Relaxed structures from a DFT study of the I2 stacking fault on (0001) in a random wurtzite Zn0.917Mg0.083O alloy

They can include metastable forms and reference structures, such as a clean host or a free molecule. Learned potentials proposed many of the starting structures, and made any amorphous part.

The alloy (Mg6O72Zn66), relaxed in r2SCAN:
144
Lattice="9.7113 -5.6068 0 0 11.2136 0 1.6185 -0.9345 15.6465" pbc="T T T"
Zn 8.092 -4.672 0.314
Zn 6.469 -1.873 0.31
Zn 9.708 -1.867 0.312
Zn 1.613 0.939 0.307
Mg 4.846 0.928 0.299
Zn 8.108 0.94 0.316
Zn 3.229 3.736 0.307
Zn 6.481 3.743 0.311
Zn 9.714 3.733 0.313
Zn 1.613 6.543 0.317
Zn 4.853 6.538 0.313
Zn 3.238 9.337 0.31
O 8.092 -4.667 2.288
O 3.236 -1.869 2.288
O 6.472 -1.865 2.288
O 9.715 -1.867 2.287
O 1.618 0.935 2.285
O 4.866 0.938 2.267
O 8.091 0.939 2.291
O 3.242 3.734 2.285
O 6.476 3.732 2.289
O 9.709 3.739 2.287
O 1.621 6.54 2.291
O 4.855 6.545 2.289
Zn 6.473 -3.732 2.923
Zn 9.712 -3.736 2.92
Zn 1.616 -0.934 2.916
Zn 4.85 -0.923 2.917
Zn 8.095 -0.934 2.916
Zn 3.246 1.857 2.912
Mg 6.474 1.867 2.908
Zn 9.713 1.87 2.922
Zn 1.629 4.667 2.922
Zn 4.862 4.675 2.912
Zn 8.087 4.679 2.915
Zn 3.238 7.478 2.925
O 6.472 -3.738 4.904
O 9.71 -3.735 4.9
O 1.62 -0.934 4.898
O 4.858 -0.936 4.9
O 8.102 -0.926 4.9
O 3.241 1.867 4.895
O 6.477 1.869 4.88
O 9.712 1.862 4.903
O 1.61 4.677 4.902
O 4.855 4.668 4.896
O 8.093 4.675 4.898
O 3.238 7.475 4.906
Zn 9.715 -5.607 5.532
Zn 4.856 -2.803 5.544
Zn 8.088 -2.792 5.53
Zn 3.24 -0.001 5.531
Zn 6.477 0.003 5.529
Mg 9.713 0.003 5.537
Zn 1.625 2.805 5.524
Zn 4.863 2.797 5.532
Zn 8.093 2.804 5.529
Zn 3.237 5.6 5.528
Zn 6.469 5.603 5.533
Zn 1.615 8.412 5.53
O 9.701 -5.602 7.513
O 4.86 -2.804 7.529
O 8.095 -2.81 7.514
O 3.239 0 7.512
O 6.479 0.006 7.511
O 9.713 0.005 7.505
O 1.614 2.803 7.508
O 4.854 2.8 7.511
O 8.093 2.805 7.511
O 3.231 5.604 7.513
O 6.483 5.609 7.514
O 1.618 8.406 7.514
Mg 8.091 -4.67 8.145
Zn 6.489 -1.859 8.145
Zn 9.707 -1.86 8.142
Zn 1.616 0.93 8.134
Zn 4.858 0.932 8.146
Zn 3.233 3.733 8.139
Zn 6.47 3.738 8.137
Zn 9.715 3.742 8.136
Zn 4.854 6.525 8.14
Zn 3.232 9.346 8.145
Zn 8.099 0.938 8.151
Zn 1.615 6.539 8.161
O 8.088 -4.67 10.108
O 3.242 -1.871 10.12
O 6.47 -1.87 10.124
O 9.711 -1.868 10.118
O 1.613 0.936 10.113
O 4.858 0.928 10.122
O 8.092 0.934 10.124
O 3.239 3.732 10.115
O 6.475 3.735 10.116
O 9.706 3.743 10.116
O 1.621 6.542 10.137
O 4.859 6.545 10.118
Zn 9.703 -5.6 10.749
Zn 8.092 -2.803 10.749
Zn 3.228 0 10.741
Zn 1.618 2.803 10.747
Zn 4.858 2.798 10.746
Zn 3.252 5.597 10.747
Zn 6.475 5.603 10.747
Zn 1.615 8.427 10.748
Mg 4.855 8.409 10.734
Zn 6.48 -0.004 10.76
Zn 9.707 -0.004 10.758
Zn 8.093 2.804 10.752
O 9.711 -5.603 12.722
O 8.089 -2.806 12.724
O 3.233 0.002 12.719
O 6.473 -0.004 12.741
O 9.716 0.003 12.732
O 1.617 2.808 12.723
O 4.858 2.804 12.721
O 8.097 2.801 12.728
O 3.233 5.61 12.723
O 6.475 5.604 12.723
O 1.62 8.406 12.725
O 4.85 8.405 12.703
Zn 3.242 3.742 13.348
Zn 9.719 3.743 13.35
Mg 1.621 6.542 13.341
Zn 4.856 6.539 13.35
Zn 3.238 -1.868 13.35
Zn 6.463 -1.886 13.358
Zn 9.703 -1.868 13.353
Zn 1.617 0.939 13.352
Zn 4.846 0.938 13.354
Zn 8.097 0.931 13.366
Zn 6.477 3.736 13.355
Zn 8.092 6.539 13.355
O 3.239 -1.869 15.328
O 6.471 -1.869 15.331
O 9.707 -1.868 15.33
O 1.614 0.937 15.327
O 4.856 0.931 15.33
O 8.087 0.929 15.347
O 3.234 3.74 15.326
O 6.473 3.735 15.33
O 9.716 3.74 15.327
O 1.623 6.543 15.309
O 4.854 6.537 15.326
O 8.09 6.538 15.329

The alloy (Mg6O72Zn66), relaxed in r2SCAN:
144
Lattice="9.7113 -5.6068 0 0 11.2136 0 -1.6185 -0.9345 15.647" pbc="T T T"
Zn 8.092 -4.671 0.313
Zn 3.239 -1.876 0.31
Zn 6.469 -1.871 0.312
Zn 1.614 0.938 0.307
Mg 4.846 0.929 0.299
Zn 8.107 0.941 0.317
Zn -0.003 3.74 0.309
Zn 3.229 3.736 0.308
Zn 6.48 3.746 0.308
Zn 1.613 6.544 0.315
Zn 4.852 6.54 0.312
Zn 0.003 9.339 0.315
O 8.093 -4.666 2.288
O 3.236 -1.868 2.288
O 6.474 -1.861 2.289
O 1.62 0.932 2.286
O 4.868 0.941 2.267
O 8.089 0.94 2.292
O 0.005 3.738 2.285
O 3.242 3.736 2.286
O 6.475 3.74 2.286
O 1.621 6.541 2.289
O 4.855 6.549 2.287
O -0.002 9.343 2.289
Zn 6.473 -3.729 2.919
Zn 1.615 -0.937 2.92
Zn 4.848 -0.922 2.919
Zn 8.103 -0.933 2.918
Zn 0.004 1.869 2.917
Zn 3.247 1.859 2.913
Mg 6.473 1.879 2.907
Zn 1.625 4.67 2.917
Zn 4.86 4.68 2.913
Zn 8.089 4.679 2.914
Zn 0.002 7.471 2.922
Zn 3.237 7.479 2.925
O 6.472 -3.736 4.9
O 1.619 -0.939 4.902
O 4.867 -0.924 4.901
O 8.084 -0.929 4.901
O 0.002 1.866 4.898
O 3.243 1.867 4.895
O 6.475 1.855 4.878
O 1.618 4.668 4.898
O 4.857 4.673 4.896
O 8.093 4.669 4.898
O 0 7.474 4.905
O 3.235 7.475 4.905
Zn 4.851 -2.791 5.53
Zn 8.096 -2.801 5.525
Zn 0 -0.003 5.53
Zn 3.238 -0.004 5.527
Mg 6.477 0.005 5.545
Zn 1.623 2.798 5.529
Zn 4.869 2.802 5.527
Zn 8.081 2.798 5.529
Zn -0.002 5.599 5.529
Zn 3.234 5.601 5.533
Zn 6.479 5.607 5.532
Zn 1.616 8.407 5.546
O 4.858 -2.81 7.514
O 8.088 -2.804 7.509
O 0.001 -0.001 7.511
O 3.242 0.004 7.511
O 6.475 0.005 7.51
O 1.617 2.799 7.51
O 4.858 2.804 7.509
O 8.091 2.798 7.513
O -0.006 5.603 7.514
O 3.247 5.608 7.514
O 6.465 5.612 7.513
O 1.623 8.408 7.53
Zn 8.091 -4.677 8.134
Zn 3.251 -1.859 8.146
Zn 6.47 -1.861 8.144
Zn 1.621 0.931 8.145
Zn -0.003 3.731 8.139
Zn 3.234 3.737 8.135
Zn 6.478 3.742 8.137
Zn 1.618 6.523 8.14
Mg 4.855 6.544 8.144
Zn -0.006 9.345 8.143
Zn 4.86 0.938 8.153
Zn 8.091 0.932 8.164
O 8.087 -4.671 10.113
O 3.233 -1.87 10.124
O 6.474 -1.869 10.12
O 1.621 0.928 10.121
O 4.854 0.934 10.126
O 8.095 0.936 10.139
O 0.001 3.731 10.115
O 3.238 3.734 10.114
O 6.469 3.743 10.116
O 1.622 6.545 10.118
O 4.851 6.544 10.108
O 0.004 9.343 10.119
Zn 4.855 -2.803 10.75
Zn 8.092 -2.804 10.748
Zn -0.009 -0.001 10.741
Zn 1.621 2.798 10.745
Zn 8.089 2.821 10.749
Zn 0.015 5.596 10.747
Zn 3.238 5.602 10.746
Zn 6.465 5.613 10.749
Mg 1.617 8.409 10.733
Zn 3.242 -0.005 10.76
Zn 6.469 -0.004 10.759
Zn 4.856 2.804 10.753
O 4.852 -2.806 12.725
O 8.091 -2.799 12.724
O -0.004 0.001 12.719
O 3.235 -0.003 12.742
O 6.478 0.004 12.733
O 1.62 2.804 12.72
O 4.86 2.802 12.729
O 8.094 2.799 12.726
O -0.004 5.61 12.724
O 3.238 5.604 12.722
O 6.474 5.611 12.723
O 1.613 8.406 12.702
Mg 8.095 0.936 13.341
Zn 0.005 3.742 13.348
Zn 6.482 3.743 13.35
Zn 1.619 6.54 13.349
Zn 8.092 -4.668 13.352
Zn 3.225 -1.885 13.359
Zn 6.466 -1.867 13.353
Zn 1.609 0.939 13.355
Zn 4.86 0.932 13.367
Zn 3.239 3.736 13.354
Zn 4.854 6.539 13.355
Zn 0.001 9.346 13.351
O 8.09 -4.67 15.327
O 3.234 -1.868 15.332
O 6.47 -1.866 15.33
O 1.619 0.932 15.33
O 4.85 0.931 15.348
O 8.097 0.937 15.309
O -0.003 3.741 15.326
O 3.235 3.737 15.329
O 6.48 3.741 15.327
O 1.616 6.538 15.326
O 4.854 6.539 15.33
O 0.002 9.345 15.328

The alloy (Mg6O72Zn66), relaxed in r2SCAN:
144
Lattice="9.7113 -5.6068 0 0 11.2136 0 0 1.8689 15.647" pbc="T T T"
Zn 6.468 -1.872 0.309
Zn 9.707 -1.867 0.309
Zn 1.612 0.938 0.308
Mg 4.844 0.927 0.297
Zn 8.106 0.941 0.316
Zn 3.229 3.734 0.308
Zn 6.481 3.743 0.312
Zn 1.612 6.543 0.313
Zn 4.853 6.538 0.311
Zn 8.092 6.541 0.313
Zn 0.002 9.339 0.317
Zn 3.237 9.337 0.31
O 6.471 -1.863 2.287
O 1.617 0.932 2.286
O 4.86 0.936 2.264
O 8.089 0.94 2.291
O 0.002 3.738 2.285
O 3.241 3.732 2.287
O 6.477 3.73 2.29
O 9.708 3.735 2.292
O 1.622 6.538 2.287
O 4.857 6.544 2.287
O 8.092 6.546 2.288
O 3.235 9.344 2.288
Zn 4.848 -0.924 2.918
Zn 8.097 -0.931 2.914
Zn 0.002 1.87 2.918
Zn 3.243 1.856 2.916
Mg 6.465 1.863 2.907
Zn 1.624 4.667 2.916
Zn 4.862 4.675 2.911
Zn 8.087 4.681 2.92
Zn 0.005 7.467 2.923
Zn 3.238 7.476 2.919
Zn 6.473 7.484 2.918
Zn 1.616 10.277 2.922
O 4.856 -0.93 4.901
O 8.091 -0.93 4.897
O 0.003 1.87 4.899
O 3.242 1.865 4.899
O 6.49 1.88 4.879
O 9.702 1.875 4.904
O 1.621 4.671 4.897
O 4.86 4.671 4.896
O 8.094 4.664 4.902
O 3.237 7.474 4.9
O 6.475 7.481 4.899
O 1.62 10.279 4.904
Zn 8.099 -2.8 5.532
Zn 3.237 -0.002 5.545
Zn 6.472 0.02 5.531
Zn 1.625 2.802 5.529
Zn 4.867 2.797 5.527
Mg 8.093 2.806 5.545
Zn 0.004 5.609 5.526
Zn 3.241 5.603 5.529
Zn 6.48 5.612 5.526
Zn 9.708 5.608 5.529
Zn 1.616 8.405 5.53
Zn 4.852 8.411 5.533
O 8.084 -2.798 7.513
O 3.242 -0.001 7.529
O 6.477 -0.005 7.513
O 9.707 0 7.51
O 1.622 2.803 7.51
O 4.862 2.808 7.509
O 8.094 2.809 7.51
O 3.236 5.604 7.511
O 6.475 5.609 7.511
O 1.612 8.408 7.515
O 4.866 8.414 7.513
O 0 11.209 7.514
Mg 6.474 -1.865 8.144
Zn 1.614 0.936 8.144
Zn 4.87 0.945 8.146
Zn 8.09 0.943 8.145
Zn 0 3.733 8.133
Zn 3.241 3.735 8.144
Zn 1.615 6.536 8.14
Zn 4.852 6.542 8.135
Zn 8.097 6.546 8.136
Zn 3.236 9.328 8.141
Zn 6.479 3.743 8.153
Zn 9.709 3.737 8.163
O 6.47 -1.866 10.107
O 9.706 -1.867 10.113
O 1.623 0.933 10.12
O 4.851 0.934 10.124
O 8.093 0.935 10.12
O 3.24 3.732 10.12
O 6.473 3.739 10.126
O 1.62 6.535 10.116
O 4.857 6.539 10.114
O 8.088 6.547 10.115
O 0.002 9.347 10.139
O 3.24 9.349 10.119
Zn 8.084 -2.796 10.749
Mg 3.236 -0.001 10.734
Zn 6.474 0.001 10.749
Zn 1.61 2.804 10.74
Zn 0 5.606 10.748
Zn 3.24 5.602 10.745
Zn 9.708 5.625 10.749
Zn 1.633 8.4 10.747
Zn 4.857 8.406 10.747
Zn 4.861 2.799 10.76
Zn 8.088 2.801 10.759
Zn 6.474 5.608 10.753
O 8.092 -2.8 12.722
O 3.231 -0.005 12.703
O 6.47 -0.003 12.725
O 9.709 0.004 12.724
O 1.614 2.805 12.719
O 4.854 2.8 12.741
O 8.097 2.807 12.733
O 3.239 5.607 12.72
O 6.478 5.605 12.729
O 1.614 8.413 12.724
O 4.857 8.407 12.723
O 0.001 11.209 12.726
Zn 1.624 6.545 13.348
Mg 0.002 9.346 13.341
Zn 3.238 9.342 13.349
Zn 6.473 -1.871 13.355
Zn 9.71 -1.865 13.352
Zn 1.619 0.936 13.352
Zn 4.843 0.918 13.358
Zn 8.084 0.936 13.352
Zn 3.227 3.742 13.354
Zn 6.478 3.735 13.367
Zn 4.858 6.539 13.355
Zn 8.101 6.546 13.351
O 6.472 -1.872 15.329
O 9.707 -1.867 15.327
O 1.619 0.934 15.329
O 4.851 0.934 15.331
O 8.088 0.936 15.33
O 3.235 3.734 15.329
O 6.467 3.733 15.348
O 1.615 6.543 15.326
O 4.854 6.537 15.331
O 8.098 6.542 15.328
O 0.003 9.347 15.309
O 3.235 9.34 15.326

The alloy (Mg6O72Zn66), relaxed in r2SCAN:
144
Lattice="9.7113 -5.6068 0 0 11.2136 0 -1.6185 0.9345 15.6467" pbc="T T T"
Zn 8.091 -4.672 0.312
Zn 6.469 -1.873 0.311
Zn 1.612 0.94 0.305
Mg 4.845 0.929 0.299
Zn 8.106 0.941 0.325
Zn -0.003 3.74 0.308
Zn 3.228 3.736 0.307
Zn 6.48 3.744 0.309
Zn 1.612 6.543 0.315
Zn 4.853 6.538 0.311
Zn 0.001 9.339 0.314
Zn 3.238 9.338 0.308
O 8.092 -4.668 2.287
O 3.235 -1.867 2.285
O 6.472 -1.864 2.288
O 1.617 0.934 2.283
O 4.861 0.94 2.266
O 8.087 0.941 2.305
O 0.004 3.737 2.284
O 3.24 3.735 2.285
O 6.474 3.735 2.287
O 1.623 6.541 2.288
O 4.856 6.546 2.286
O -0.003 9.344 2.288
Zn 6.473 -3.732 2.917
Zn 4.849 -0.922 2.915
Zn 8.099 -0.939 2.915
Zn 0.001 1.869 2.916
Zn 3.241 1.859 2.912
Mg 6.462 1.873 2.909
Zn 1.624 4.67 2.916
Zn 4.859 4.678 2.91
Zn 8.086 4.677 2.914
Zn 0.008 7.475 2.922
Zn 3.24 7.48 2.92
Zn 1.616 10.279 2.914
O 1.619 -0.932 4.89
O 4.859 -0.931 4.892
O 8.097 -0.926 4.894
O 0 1.866 4.892
O 3.239 1.867 4.889
O 6.484 1.862 4.876
O 1.619 4.674 4.892
O 4.857 4.668 4.889
O 8.091 4.668 4.893
O -0.002 7.474 4.898
O 3.243 7.48 4.894
O 6.474 7.474 4.892
Zn 3.237 -1.861 5.527
Zn 6.485 -1.868 5.519
Zn 1.62 0.935 5.525
Zn 4.864 0.943 5.523
Mg 8.094 0.938 5.518
Zn -0.002 3.735 5.519
Zn 3.236 3.736 5.52
Zn 6.471 3.724 5.523
Zn 1.623 6.548 5.52
Zn 4.858 6.532 5.525
Zn 8.092 6.537 5.521
Zn 0.005 9.344 5.523
O 8.088 -4.67 7.503
O 3.244 -1.871 7.507
O 6.466 -1.87 7.502
O 1.617 0.933 7.505
O 4.86 0.932 7.505
O 8.097 0.937 7.49
O 0.003 3.739 7.502
O 3.239 3.733 7.502
O 6.477 3.732 7.506
O 1.622 6.54 7.503
O 4.855 6.55 7.505
O -0.003 9.345 7.507
Mg 4.856 -2.802 8.135
Zn 8.091 -2.796 8.128
Zn 3.239 0.001 8.137
Zn 6.487 0 8.135
Zn 1.62 2.802 8.138
Zn 4.857 2.8 8.14
Zn 0 5.609 8.137
Zn 3.243 5.601 8.13
Zn 6.468 5.602 8.13
Zn 1.62 8.411 8.133
Zn -0.009 11.217 8.138
Zn 8.095 2.797 8.153
O 4.852 -2.801 10.103
O 8.088 -2.801 10.112
O 0.008 -0.004 10.118
O 3.229 -0.004 10.122
O 6.475 0 10.116
O 1.621 2.797 10.12
O 4.855 2.802 10.121
O 8.095 2.804 10.134
O 0.002 5.602 10.116
O 3.239 5.604 10.114
O 6.47 5.61 10.114
O 1.622 8.42 10.118
Zn 6.466 -3.732 10.747
Zn 4.854 -0.933 10.746
Zn 8.093 -0.934 10.749
Zn -0.009 1.868 10.738
Zn 1.622 4.667 10.744
Zn 8.091 4.689 10.746
Zn 0.016 7.468 10.746
Zn 3.237 7.473 10.744
Mg 1.617 -0.935 10.751
Zn 3.242 1.863 10.757
Zn 6.469 1.865 10.756
Zn 4.856 4.671 10.752
O 6.473 -3.735 12.72
O 4.852 -0.937 12.722
O 8.09 -0.929 12.724
O -0.004 1.87 12.717
O 3.236 1.866 12.739
O 6.478 1.873 12.731
O 1.62 4.673 12.719
O 4.86 4.669 12.728
O 8.094 4.667 12.724
O -0.005 7.48 12.723
O 3.238 7.473 12.72
O 1.613 10.275 12.714
Zn 8.091 -2.799 13.349
Mg 8.094 2.804 13.342
Zn 0.005 5.611 13.347
Zn 6.482 5.612 13.348
Zn -0.002 0.003 13.353
Zn 3.228 -0.015 13.361
Zn 6.465 0.003 13.354
Zn 1.609 2.808 13.352
Zn 4.86 2.8 13.367
Zn 3.24 5.604 13.353
Zn 1.619 8.406 13.352
Zn 4.855 8.408 13.353
O 8.088 -2.801 15.324
O 0 0 15.329
O 3.234 0.001 15.333
O 6.47 0.004 15.332
O 1.618 2.801 15.328
O 4.85 2.798 15.349
O 8.094 2.805 15.311
O -0.004 5.609 15.325
O 3.235 5.604 15.328
O 6.478 5.609 15.326
O 1.616 8.405 15.327
O 4.853 8.408 15.328

The alloy (Mg6O72Zn66), relaxed in r2SCAN:
144
Lattice="9.7113 -5.6068 0 0 11.2136 0 0 -1.8689 15.6467" pbc="T T T"
Zn 8.092 -4.672 0.312
Zn 3.238 -1.876 0.308
Zn 6.469 -1.873 0.311
Zn 9.708 -1.867 0.308
Zn 1.613 0.94 0.305
Mg 4.845 0.929 0.298
Zn 8.106 0.94 0.325
Zn 3.228 3.736 0.307
Zn 6.479 3.744 0.31
Zn 1.612 6.543 0.314
Zn 4.853 6.538 0.31
Zn 0.001 9.339 0.315
O 8.093 -4.668 2.287
O 3.235 -1.868 2.285
O 6.472 -1.865 2.288
O 1.618 0.934 2.283
O 4.861 0.94 2.266
O 8.087 0.94 2.305
O 0.004 3.737 2.284
O 3.24 3.736 2.286
O 6.473 3.735 2.288
O 9.708 3.737 2.289
O 1.621 6.54 2.287
O 4.856 6.546 2.285
Zn 6.473 -3.734 2.918
Zn 1.616 -0.934 2.914
Zn 4.849 -0.922 2.913
Zn 8.099 -0.94 2.916
Zn 0.002 1.869 2.916
Zn 3.242 1.86 2.911
Mg 6.463 1.873 2.908
Zn 1.623 4.67 2.918
Zn 4.859 4.679 2.912
Zn 8.086 4.678 2.915
Zn 0.007 7.474 2.922
Zn 3.238 7.479 2.918
O 6.475 -3.742 4.893
O 1.622 -0.933 4.89
O 4.859 -0.932 4.89
O 8.094 -0.929 4.895
O 0.004 1.868 4.892
O 3.242 1.87 4.888
O 6.485 1.861 4.875
O 9.706 1.866 4.899
O 1.618 4.675 4.893
O 4.858 4.674 4.89
O 8.091 4.67 4.892
O 3.237 7.479 4.893
Zn 8.099 -4.674 5.524
Zn 3.241 -1.865 5.524
Zn 6.479 -1.873 5.517
Zn 9.709 -1.87 5.522
Zn 1.625 0.936 5.522
Zn 4.865 0.943 5.522
Mg 8.092 0.933 5.52
Zn 3.237 3.74 5.519
Zn 6.47 3.721 5.522
Zn 1.619 6.548 5.525
Zn 4.851 6.543 5.529
Zn 0.005 9.344 5.517
O 8.085 -4.676 7.505
O 3.235 -1.871 7.504
O 6.476 -1.87 7.502
O 1.624 0.934 7.503
O 4.86 0.93 7.503
O 8.094 0.931 7.491
O 0.004 3.742 7.506
O 3.242 3.737 7.501
O 6.475 3.746 7.504
O 9.705 3.74 7.502
O 1.615 6.542 7.508
O 4.862 6.538 7.508
Zn 4.857 -2.802 8.137
Zn 8.099 -2.805 8.13
Zn 0 0.007 8.128
Zn 3.241 -0.003 8.138
Zn 6.481 -0.002 8.143
Zn 1.622 2.804 8.133
Zn 4.863 2.798 8.131
Zn 8.086 2.795 8.134
Zn 3.237 5.606 8.134
Mg 6.474 5.606 8.135
Zn 1.61 8.415 8.138
Zn 9.707 0.003 8.153
O 9.707 -5.604 10.112
O 4.847 -2.808 10.122
O 8.092 -2.803 10.114
O 3.24 -0.006 10.12
O 6.474 -0.001 10.122
O 1.621 2.799 10.114
O 4.858 2.801 10.115
O 8.088 2.807 10.116
O 0.001 5.609 10.134
O 3.24 5.617 10.118
O 6.471 5.609 10.103
O 1.626 8.407 10.119
Zn 6.473 -3.737 10.745
Zn 1.611 -0.935 10.739
Zn 0 1.87 10.746
Zn 3.24 1.864 10.743
Zn 9.71 1.886 10.748
Zn 1.633 4.665 10.744
Zn 4.855 4.67 10.745
Zn 8.085 4.679 10.748
Zn 4.861 -0.941 10.757
Zn 8.088 -0.939 10.756
Zn 6.474 1.867 10.753
Mg 3.235 7.476 10.751
O 6.471 -3.741 12.722
O 9.709 -3.732 12.723
O 1.614 -0.933 12.718
O 4.855 -0.938 12.739
O 8.097 -0.931 12.731
O 3.239 1.87 12.719
O 6.478 1.865 12.729
O 1.614 4.676 12.722
O 4.857 4.67 12.721
O 8.092 4.675 12.721
O 0.001 7.471 12.725
O 3.232 7.472 12.714
Zn 9.71 -5.602 13.349
Zn 1.623 2.807 13.346
Zn 8.1 2.808 13.349
Mg 0.001 5.607 13.342
Zn 4.847 -2.819 13.36
Zn 8.084 -2.801 13.353
Zn 3.228 0.004 13.352
Zn 6.479 -0.004 13.367
Zn 4.858 2.801 13.353
Zn 3.237 5.602 13.351
Zn 6.473 5.605 13.353
Zn 1.617 8.413 13.354
O 9.706 -5.604 15.324
O 4.853 -2.802 15.333
O 8.088 -2.799 15.332
O 3.237 -0.002 15.328
O 6.469 -0.006 15.349
O 1.615 2.806 15.324
O 4.853 2.801 15.328
O 8.097 2.805 15.327
O 0.001 5.608 15.311
O 3.234 5.602 15.327
O 6.472 5.604 15.327
O 1.618 8.411 15.33

The alloy (Mg6O72Zn66), relaxed in r2SCAN:
144
Lattice="9.7113 -5.6068 0 0 11.2136 0 1.6185 0.9345 15.6466" pbc="T T T"
Zn 6.469 -1.873 0.31
Zn 9.708 -1.867 0.309
Zn 1.612 0.94 0.306
Mg 4.845 0.929 0.298
Zn 8.106 0.941 0.326
Zn 3.228 3.736 0.307
Zn 6.48 3.744 0.309
Zn 9.713 3.732 0.315
Zn 1.612 6.543 0.314
Zn 4.854 6.539 0.311
Zn 8.092 6.542 0.312
Zn 3.238 9.337 0.308
O 6.472 -1.864 2.288
O 9.715 -1.87 2.285
O 1.617 0.934 2.284
O 4.861 0.94 2.265
O 8.087 0.94 2.305
O 3.24 3.736 2.285
O 6.474 3.735 2.287
O 9.709 3.737 2.289
O 1.622 6.541 2.288
O 4.856 6.547 2.286
O 8.092 6.545 2.287
O 3.235 9.346 2.285
Zn 9.712 -3.737 2.918
Zn 4.849 -0.921 2.913
Zn 8.098 -0.94 2.918
Zn 3.241 1.86 2.911
Mg 6.462 1.873 2.908
Zn 9.719 1.867 2.922
Zn 1.623 4.67 2.917
Zn 4.859 4.679 2.909
Zn 8.087 4.677 2.914
Zn 3.239 7.48 2.919
Zn 6.474 7.482 2.918
Zn 1.616 10.279 2.915
O 9.71 -3.739 4.893
O 4.856 -0.929 4.89
O 8.093 -0.929 4.895
O 3.238 1.87 4.889
O 6.483 1.862 4.874
O 9.708 1.864 4.899
O 1.619 4.676 4.893
O 4.858 4.672 4.888
O 8.094 4.665 4.892
O 3.242 7.479 4.894
O 6.477 7.475 4.893
O 1.621 10.28 4.892
Zn 6.473 -1.868 5.522
Zn 9.711 -1.869 5.522
Zn 1.62 0.936 5.522
Zn 4.863 0.945 5.524
Mg 8.091 0.934 5.517
Zn 3.238 3.739 5.519
Zn 6.47 3.724 5.52
Zn 9.719 3.734 5.522
Zn 1.623 6.549 5.523
Zn 4.859 6.539 5.522
Zn 8.093 6.53 5.525
Zn 3.241 9.349 5.526
O 6.481 -1.869 7.505
O 9.702 -1.871 7.504
O 1.614 0.938 7.503
O 4.856 0.933 7.505
O 8.094 0.932 7.488
O 3.242 3.737 7.501
O 6.477 3.731 7.502
O 9.712 3.733 7.507
O 1.622 6.544 7.507
O 4.861 6.54 7.503
O 8.093 6.55 7.505
O 3.236 9.346 7.507
Mg 8.091 -2.803 8.136
Zn 3.23 0.005 8.137
Zn 6.48 0.003 8.142
Zn 9.713 0.001 8.134
Zn 1.617 2.813 8.128
Zn 4.858 2.801 8.14
Zn 8.095 2.793 8.142
Zn 3.241 5.606 8.133
Zn 6.482 5.599 8.129
Zn 9.705 5.603 8.13
Zn 1.62 8.411 8.149
Zn 4.858 8.411 8.132
O 8.089 -2.801 10.103
O 3.245 -0.003 10.118
O 6.466 -0.004 10.124
O 9.71 0 10.116
O 1.613 2.806 10.112
O 4.858 2.797 10.121
O 8.092 2.801 10.121
O 3.239 5.602 10.115
O 6.477 5.603 10.114
O 9.707 5.611 10.115
O 1.621 8.411 10.133
O 4.859 8.42 10.117
Zn 9.703 -3.732 10.747
Zn 8.091 -0.934 10.748
Zn 3.228 1.868 10.739
Zn 1.618 4.674 10.747
Zn 4.859 4.668 10.744
Zn 3.253 7.468 10.744
Zn 6.474 7.472 10.744
Zn 1.617 10.296 10.746
Mg 4.854 -0.935 10.752
Zn 6.479 1.863 10.758
Zn 9.707 1.865 10.755
Zn 8.094 4.67 10.751
O 9.711 -3.735 12.72
O 4.85 -0.939 12.714
O 8.09 -0.937 12.723
O 3.233 1.87 12.718
O 6.473 1.866 12.74
O 9.716 1.873 12.73
O 1.616 4.678 12.723
O 4.858 4.673 12.72
O 8.097 4.669 12.728
O 3.232 7.48 12.722
O 6.475 7.473 12.72
O 1.62 10.274 12.724
Zn 1.617 2.809 13.349
Zn 3.242 5.611 13.346
Zn 9.719 5.612 13.348
Mg 1.62 8.411 13.342
Zn 8.092 -2.806 13.353
Zn 3.235 0.003 13.353
Zn 6.465 -0.015 13.361
Zn 9.703 0.003 13.354
Zn 4.846 2.808 13.352
Zn 8.098 2.8 13.367
Zn 6.477 5.604 13.353
Zn 4.856 8.405 13.351
O 8.091 -2.806 15.327
O 3.237 0.001 15.329
O 6.471 0.001 15.333
O 9.707 0.004 15.332
O 1.614 2.806 15.325
O 4.855 2.801 15.328
O 8.088 2.798 15.349
O 3.233 5.609 15.324
O 6.472 5.604 15.328
O 9.716 5.609 15.326
O 1.62 8.411 15.311
O 4.853 8.405 15.327
